Relaxed structures: SnS2 on MgPSe3

In the stack, the two sheets are strained by up to about 3% to share a cell.

The stack (Mg8P8S26Se24Sn13), relaxed in r2SCAN+rVV10:
79
Lattice="12.9827 0 0 -6.4914 11.2434 0 0 0 23.9196" pbc="T T F"
Se 1.039 1.905 7.017
Se 7.532 1.905 7.011
Se -2.115 3.769 7.014
Se 4.373 3.768 7.01
Se 1.077 5.57 7.013
Se 7.566 5.571 7.012
Se -2.207 7.527 7.013
Se 4.286 7.526 7.014
Se -5.361 9.392 7.015
Se 1.131 9.39 7.015
Se -2.171 11.19 7.014
Se 4.323 11.19 7.014
P 0 3.749 7.613
P 6.49 3.748 7.605
P -3.246 9.369 7.613
P 3.247 9.368 7.612
Mg 6.492 -0.001 8.731
Mg 12.982 0 8.734
Mg 3.246 1.875 8.689
Mg 9.741 1.873 8.688
Mg -3.246 5.623 8.731
Mg 3.244 5.621 8.732
Mg 0.001 7.495 8.689
Mg 6.495 7.502 8.689
P 6.487 3.747 9.814
P -0.001 3.751 9.825
P -3.246 9.37 9.826
P 3.25 9.368 9.825
Se -1.074 1.93 10.429
Se 5.419 1.915 10.4
Se 2.114 3.728 10.423
Se 8.604 3.734 10.404
Se -1.042 5.597 10.419
Se 5.439 5.585 10.41
Se -4.326 7.548 10.42
Se 2.172 7.547 10.426
Se -1.126 9.344 10.419
Se 5.366 9.351 10.427
Se -4.284 11.211 10.431
Se 2.212 11.214 10.413
S 11.293 0.739 13.963
S 1.806 1.614 13.961
S 5.303 2.488 13.978
S 8.803 3.334 13.981
S -0.685 4.2 13.964
S 2.81 5.073 13.964
S 6.312 5.938 13.975
S -3.18 6.797 13.967
S 0.303 7.665 13.96
S 3.804 8.529 13.963
S 7.304 9.393 13.959
S -2.191 10.267 13.965
S 1.298 11.126 13.972
Sn 0.311 0.168 15.45
Sn 1.308 3.63 15.45
Sn 2.306 7.089 15.447
Sn 3.802 1.035 15.455
Sn 7.299 1.899 15.464
Sn 10.8 2.761 15.457
Sn 4.803 4.497 15.461
Sn 8.302 5.358 15.461
Sn -1.188 6.224 15.451
Sn 5.805 7.956 15.453
Sn -3.685 8.818 15.452
Sn -0.191 9.683 15.454
Sn 3.306 10.549 15.452
S 5.799 0.457 16.942
S 9.3 1.32 16.942
S -0.189 2.185 16.939
S 3.301 3.052 16.94
S 6.802 3.92 16.948
S -2.682 4.783 16.942
S 0.808 5.647 16.935
S 4.304 6.515 16.94
S 7.802 7.381 16.942
S -1.689 8.245 16.939
S 1.81 9.104 16.937
S 5.304 9.971 16.939
S -4.188 10.838 16.94
